Relaxed structures from a DFT study of one Y atom on free-standing pristine monolayer 1T-PtS2

They can include metastable forms and reference structures, such as a clean host or a free molecule. Learned potentials proposed many of the starting structures, and made any amorphous part.

A slab (Pt16S32Y, net moment 1 μB), relaxed in r2SCAN+rVV10:
49
Lattice="14.0943 0 0 -7.0471 12.206 0 0 0 16" pbc="T T F"
S -4.102 11.864 6.132
S 1.008 2.629 6.249
S 4.521 2.591 6.224
S 2.665 5.632 6.331
S -0.81 11.716 6.332
S 8.072 2.563 6.434
S -0.914 5.591 6.404
S 6.253 5.7 6.423
S 0.865 8.648 6.434
S -2.682 8.65 6.419
S 9.708 5.633 6.478
S 11.478 2.474 6.585
S 4.379 8.68 6.597
S 2.698 11.673 6.582
S 7.83 8.743 6.662
S 6.056 11.623 6.789
Pt 2.79 1.621 7.469
Pt 4.449 4.596 7.548
Pt 6.226 1.557 7.563
Pt 0.905 4.589 7.584
Pt -2.607 10.722 7.586
Pt -0.812 1.576 7.747
Pt -2.634 4.586 7.715
Pt 7.964 4.605 7.694
Pt -0.914 7.628 7.658
Pt 2.587 7.591 7.705
Pt -4.42 7.668 7.734
Pt 0.846 10.67 7.699
Pt -6.083 10.765 7.75
Pt 9.686 1.517 7.811
Pt 6.109 7.597 7.846
Pt 4.233 10.574 8.008
S 4.468 0.571 8.773
S 1.146 0.69 8.844
S 2.705 3.605 8.794
S 6.164 3.568 8.848
S 7.844 0.508 8.944
S -0.806 3.607 8.909
S -2.642 6.63 8.933
S 0.83 6.567 8.898
S -0.927 9.66 8.907
S -4.324 9.759 8.904
S 9.694 3.59 8.993
S 4.308 6.486 8.953
S 7.937 6.601 9.006
S 2.414 9.527 9.083
S 10.995 0.307 9.448
S 5.548 9.186 9.521
Y 6.307 11.569 9.868

A slab (Pt16S32Y, net moment 1 μB), relaxed in r2SCAN+rVV10:
49
Lattice="14.0943 0 0 -7.0471 12.206 0 0 0 16" pbc="T T F"
S 7.926 2.544 5.893
S 4.419 2.565 5.911
S 11.429 2.567 5.909
S -0.878 5.599 5.95
S 6.154 5.566 5.909
S 9.697 5.567 5.909
S 7.925 8.637 5.935
S -4.396 11.705 5.937
S -0.856 11.703 5.911
S 2.61 11.705 5.909
S 6.154 11.703 5.935
S 0.88 2.536 5.954
S 2.636 5.599 5.951
S 0.879 8.642 5.951
S -2.651 8.653 5.955
S 4.409 8.651 5.955
Pt 2.669 1.535 7.185
Pt 6.169 1.53 7.159
Pt 9.682 1.53 7.158
Pt 13.183 1.534 7.181
Pt 0.879 4.578 7.199
Pt 4.402 4.578 7.186
Pt 7.926 4.572 7.158
Pt 11.449 4.578 7.185
Pt -0.884 7.63 7.199
Pt 2.641 7.631 7.2
Pt 6.172 7.603 7.182
Pt 9.679 7.603 7.181
Pt -2.624 10.703 7.185
Pt 0.878 10.682 7.186
Pt 4.383 10.702 7.183
Pt 7.924 10.681 7.151
S 4.417 0.518 8.436
S 7.926 0.521 8.413
S 11.435 0.519 8.432
S -0.894 3.565 8.44
S 2.651 3.566 8.443
S 6.174 3.556 8.413
S 9.678 3.556 8.413
S -2.648 6.601 8.44
S 0.878 6.613 8.45
S 4.406 6.601 8.44
S 7.926 6.596 8.431
S -0.874 9.671 8.442
S 2.632 9.673 8.441
S 0.879 0.497 8.528
S -4.418 9.671 8.529
S 6.175 9.671 8.535
Y -6.168 10.682 10.107

A slab (Pt16S32Y, net moment 1 μB), relaxed in r2SCAN+rVV10:
49
Lattice="14.0943 0 0 -7.0471 12.206 0 0 0 16" pbc="T T F"
S 0.826 2.529 5.915
S 4.387 2.535 5.93
S 7.917 2.539 5.933
S 11.388 2.531 5.936
S -0.956 5.603 5.926
S 6.156 5.591 5.933
S 9.656 5.577 5.917
S -2.674 8.581 5.927
S 7.884 8.601 5.936
S -4.446 11.66 5.915
S 2.61 5.574 5.953
S 0.844 8.627 5.962
S 4.366 8.628 5.963
S -0.917 11.682 5.954
S 2.606 11.676 5.963
S 6.132 11.68 5.958
Pt 2.584 1.493 7.124
Pt 6.146 1.52 7.188
Pt 9.648 1.507 7.205
Pt 13.163 1.523 7.189
Pt 0.831 4.562 7.177
Pt 4.387 4.566 7.187
Pt 7.909 4.568 7.187
Pt 11.4 4.564 7.184
Pt -0.92 7.608 7.206
Pt 2.605 7.61 7.207
Pt 6.127 7.605 7.205
Pt 9.651 7.594 7.184
Pt -2.683 10.647 7.179
Pt 7.899 10.642 7.19
Pt 0.844 10.66 7.207
Pt 4.368 10.662 7.21
S -0.916 3.549 8.437
S 6.128 3.541 8.444
S 9.653 3.546 8.446
S -2.689 6.587 8.442
S 0.839 6.588 8.447
S 7.896 6.59 8.445
S -4.434 9.641 8.438
S -0.924 9.642 8.448
S 0.849 0.493 8.518
S 4.336 0.521 8.518
S 7.893 0.492 8.454
S 11.411 0.496 8.454
S 2.618 3.496 8.517
S 4.37 6.593 8.453
S 2.605 9.644 8.461
S 6.133 9.638 8.454
Y 2.599 1.504 10.085

A slab (Pt16S32Y, net moment 1 μB), relaxed in r2SCAN+rVV10:
49
Lattice="14.0943 0 0 -7.0471 12.206 0 0 0 16" pbc="T T F"
S 4.384 8.296 6.13
S 6.136 5.467 6.226
S 7.927 8.49 6.249
S 2.61 5.521 6.333
S 9.699 5.554 6.333
S 4.337 2.407 6.434
S 7.963 2.414 6.423
S -0.884 5.604 6.435
S -2.642 8.674 6.403
S 0.892 8.675 6.418
S -0.869 11.661 6.476
S 0.82 2.505 6.581
S 11.48 2.547 6.597
S -4.489 11.707 6.582
S 2.761 11.733 6.658
S 6.144 11.829 6.783
Pt 7.91 4.527 7.549
Pt 6.163 7.452 7.468
Pt 4.389 4.508 7.564
Pt 2.649 7.575 7.586
Pt 9.675 7.6 7.585
Pt 6.159 1.479 7.693
Pt -2.66 4.642 7.706
Pt 0.876 4.61 7.7
Pt -0.878 7.655 7.658
Pt 4.423 10.565 7.744
Pt 7.924 10.596 7.745
Pt -2.652 10.667 7.713
Pt 0.91 10.673 7.732
Pt 2.624 1.53 7.811
Pt 9.678 1.59 7.844
Pt -0.901 1.723 8.006
S 6.161 3.555 8.849
S 4.415 6.524 8.774
S 7.923 6.534 8.794
S 6.176 9.344 8.838
S 2.671 3.63 8.945
S -2.668 6.676 8.898
S 0.889 6.651 8.907
S 2.675 9.545 8.901
S -4.414 9.575 8.908
S -0.877 9.652 8.932
S 4.416 0.488 8.992
S 7.901 0.504 9.005
S 9.617 3.704 8.955
S -0.897 3.822 9.084
S 0.921 0.999 9.446
S 11.334 1.281 9.52
Y 5.971 11.637 9.87

A slab (Pt16S32Y, net moment 1 μB), relaxed in r2SCAN+rVV10:
49
Lattice="14.0943 0 0 -7.0471 12.206 0 0 0 16" pbc="T T F"
Pt 4.638 10.547 6.337
S 4.302 8.314 6.584
S 6.405 11.953 6.582
S 4.424 2.533 6.762
S 7.972 2.497 6.79
S 0.872 2.553 6.787
S -0.897 5.606 6.824
S 2.63 5.6 6.788
S 6.149 5.601 6.754
S 9.689 5.605 6.787
S -2.65 8.644 6.788
S 7.893 8.67 6.78
S -4.418 11.712 6.756
S -0.817 11.684 6.791
S 2.609 11.72 6.767
S 11.455 2.562 6.851
S 0.867 8.636 6.852
Pt 2.653 1.535 8.016
Pt 6.183 1.518 8.03
Pt 4.403 4.566 8.015
Pt 7.921 4.575 8.006
Pt 6.143 7.615 8.028
Pt 9.668 7.643 8.032
Pt -6.165 10.71 8.031
Pt -2.643 10.69 8.008
Pt 9.711 1.543 8.113
Pt -0.858 1.598 8.096
Pt -2.659 4.603 8.077
Pt 0.87 4.585 8.052
Pt -0.909 7.633 8.079
Pt 2.593 7.575 8.097
Pt 0.879 10.656 8.114
Y 4.295 10.743 8.925
S 0.911 0.532 9.295
S 4.409 0.513 9.258
S 7.926 0.512 9.331
S -0.877 3.621 9.34
S 2.649 3.559 9.275
S 6.167 3.557 9.257
S 9.649 3.608 9.306
S -2.683 6.636 9.31
S 0.832 6.579 9.341
S 4.402 6.577 9.292
S 7.911 6.6 9.259
S -4.401 9.687 9.261
S -0.941 9.678 9.307
S 6.496 9.474 9.523
S 11.485 1.007 9.662
S 2.229 9.385 9.663

A slab (Pt16S32Y, net moment 1 μB), relaxed in r2SCAN+rVV10:
49
Lattice="14.0943 0 0 -7.0471 12.206 0 0 0 16" pbc="T T F"
S 1.325 2.763 6.339
S 11.002 2.763 6.339
S 6.164 11.314 6.476
S 4.456 2.57 6.661
S 7.871 2.57 6.661
S -0.884 5.599 6.67
S 6.164 5.642 6.692
S 2.659 5.653 6.694
S 9.668 5.653 6.694
S -2.642 8.644 6.743
S 0.874 8.644 6.743
S 4.381 8.654 6.741
S 7.946 8.654 6.741
S -4.374 11.683 6.706
S -0.884 11.692 6.726
S 2.607 11.683 6.706
Y -0.884 1.648 7.073
Pt 2.713 1.542 7.904
Pt 6.164 1.539 7.949
Pt 9.614 1.542 7.904
Pt 0.901 4.567 7.888
Pt 4.414 4.604 7.924
Pt 7.913 4.604 7.924
Pt 11.426 4.567 7.888
Pt -4.4 7.634 7.994
Pt -0.884 7.61 7.971
Pt 2.633 7.634 7.994
Pt 6.164 7.655 7.969
Pt -6.144 10.693 7.971
Pt -2.634 10.676 7.985
Pt 0.867 10.676 7.985
Pt 4.377 10.693 7.971
S 2.656 3.567 9.149
S 9.671 3.567 9.149
S 4.404 0.521 9.213
S 7.923 0.521 9.213
S -0.884 3.603 9.235
S 6.164 3.58 9.178
S -2.626 6.551 9.21
S 0.859 6.551 9.21
S 4.408 6.617 9.214
S 7.919 6.617 9.214
S -0.884 9.642 9.239
S -4.402 9.682 9.245
S 2.635 9.682 9.245
S 6.164 9.705 9.221
S 1.216 0.43 9.416
S 11.11 0.43 9.416
Pt 13.21 1.261 9.661

A slab (Pt16S32Y, net moment 1 μB), relaxed in r2SCAN+rVV10:
49
Lattice="14.0943 0 0 -7.0471 12.206 0 0 0 16" pbc="T T F"
Y 13.212 1.169 5.994
S 6.164 10.961 6.708
S -4.409 11.724 7.141
S 2.642 11.723 7.142
S 6.164 5.542 7.237
S 4.361 8.523 7.165
S 7.966 8.523 7.165
S -0.883 11.699 7.237
S 4.404 2.548 7.25
S 7.924 2.549 7.25
S 0.888 2.639 7.259
S 11.44 2.64 7.259
S 2.636 5.607 7.279
S 9.691 5.607 7.279
S -0.883 5.661 7.346
S -2.643 8.649 7.27
S 0.876 8.649 7.27
Pt 4.396 10.611 8.327
Pt 7.932 10.611 8.327
Pt 6.164 7.585 8.436
Pt 2.627 1.522 8.46
Pt 6.164 1.527 8.492
Pt 9.7 1.522 8.46
Pt 4.397 4.566 8.509
Pt 7.931 4.566 8.509
Pt -4.405 7.637 8.521
Pt 2.638 7.637 8.521
Pt -2.662 10.703 8.476
Pt 0.895 10.703 8.476
Pt -0.883 1.636 8.591
Pt -2.643 4.667 8.589
Pt 0.877 4.667 8.59
Pt -0.883 7.689 8.558
S 0.811 0.434 9.602
S 11.516 0.434 9.602
S 6.164 9.643 9.603
S 4.362 0.53 9.708
S 7.966 0.531 9.708
S 4.414 6.611 9.739
S 7.914 6.611 9.739
S -4.456 9.726 9.704
S 2.689 9.725 9.704
S 2.642 3.542 9.774
S 6.164 3.548 9.755
S 9.686 3.542 9.773
S -2.644 6.698 9.833
S 0.877 6.699 9.834
S -0.883 9.726 9.761
S -0.883 3.924 10.006

A slab (Pt16S32Y, net moment 1 μB), relaxed in r2SCAN+rVV10:
49
Lattice="14.0943 0 0 -7.0471 12.206 0 0 0 16" pbc="T T F"
Y 0.686 0.572 6.131
S 6.049 10.928 6.483
S -4.364 11.215 6.559
S 7.913 8.389 6.918
S 4.331 8.505 7.045
S -0.87 11.72 7.009
S 2.615 11.703 6.997
S 4.394 2.633 7.092
S 7.931 2.557 7.068
S 11.483 2.663 7.099
S 6.142 5.533 7.101
S 9.697 5.558 7.092
S -2.615 8.58 7.057
S 0.89 2.863 7.163
S -0.872 5.684 7.225
S 2.637 5.675 7.204
S 0.875 8.653 7.152
Pt 7.909 10.487 7.997
Pt 4.392 10.619 8.157
Pt -2.661 10.679 8.192
Pt 6.157 1.542 8.287
Pt 9.718 1.536 8.269
Pt -0.863 1.643 8.257
Pt 2.638 1.612 8.256
Pt 7.931 4.553 8.342
Pt 6.149 7.568 8.293
Pt 9.685 7.599 8.302
Pt 0.874 10.729 8.308
Pt -2.637 4.634 8.414
Pt 4.39 4.608 8.414
Pt -0.897 7.7 8.436
Pt 0.877 4.757 8.531
Pt 2.624 7.681 8.451
S 0.858 0.38 9.219
S 11.569 0.475 9.344
S 4.32 0.502 9.42
S -4.465 9.704 9.422
S 6.195 9.662 9.404
S 7.939 0.547 9.524
S 6.167 3.535 9.597
S 9.7 3.533 9.581
S 7.924 6.604 9.566
S -0.949 9.801 9.567
S 2.678 9.794 9.578
S -2.675 6.686 9.667
S 4.413 6.654 9.666
S 2.642 3.718 9.75
S 0.85 6.742 9.774
S -0.901 3.912 9.869

A slab (Pt16S32Y, net moment 1 μB), relaxed in r2SCAN+rVV10:
49
Lattice="14.0943 0 0 -7.0471 12.206 0 0 0 16" pbc="T T F"
S 5.169 11.119 5.949
Y 0.15 0.091 6.606
S 4.35 8.499 7.246
S 2.486 11.728 7.246
S 0.915 2.612 7.443
S 4.414 2.551 7.426
S 7.909 2.566 7.374
S 11.507 2.57 7.37
S -0.849 5.635 7.44
S 2.653 5.601 7.422
S 6.175 5.57 7.374
S 9.704 5.605 7.369
S -2.594 8.657 7.44
S 0.884 8.65 7.427
S 7.978 8.684 7.371
S -4.329 11.696 7.443
S -0.872 11.707 7.421
Pt 4.334 10.642 8.257
Pt 9.697 1.525 8.549
Pt 6.167 7.639 8.549
Pt -2.62 4.598 8.647
Pt 7.944 4.589 8.626
Pt -4.377 7.642 8.646
Pt 2.663 1.54 8.692
Pt 6.182 1.54 8.66
Pt -0.876 1.583 8.695
Pt 0.896 4.642 8.715
Pt 4.423 4.588 8.66
Pt -0.857 7.645 8.704
Pt 2.661 7.635 8.652
Pt -6.117 10.661 8.692
Pt -2.581 10.665 8.715
Pt 0.893 10.696 8.652
S 11.482 0.401 9.632
S 6.087 9.748 9.63
S 2.761 9.734 9.811
S 0.854 0.496 9.898
S 4.425 0.527 9.939
S 7.974 0.536 9.864
S 9.717 3.545 9.851
S 2.667 3.572 9.939
S 6.195 3.579 9.899
S -2.633 6.619 9.935
S 4.45 6.642 9.864
S 7.926 6.647 9.851
S -0.884 3.81 10.05
S 0.899 6.64 9.962
S -0.849 9.669 9.962
S -4.19 9.537 10.051
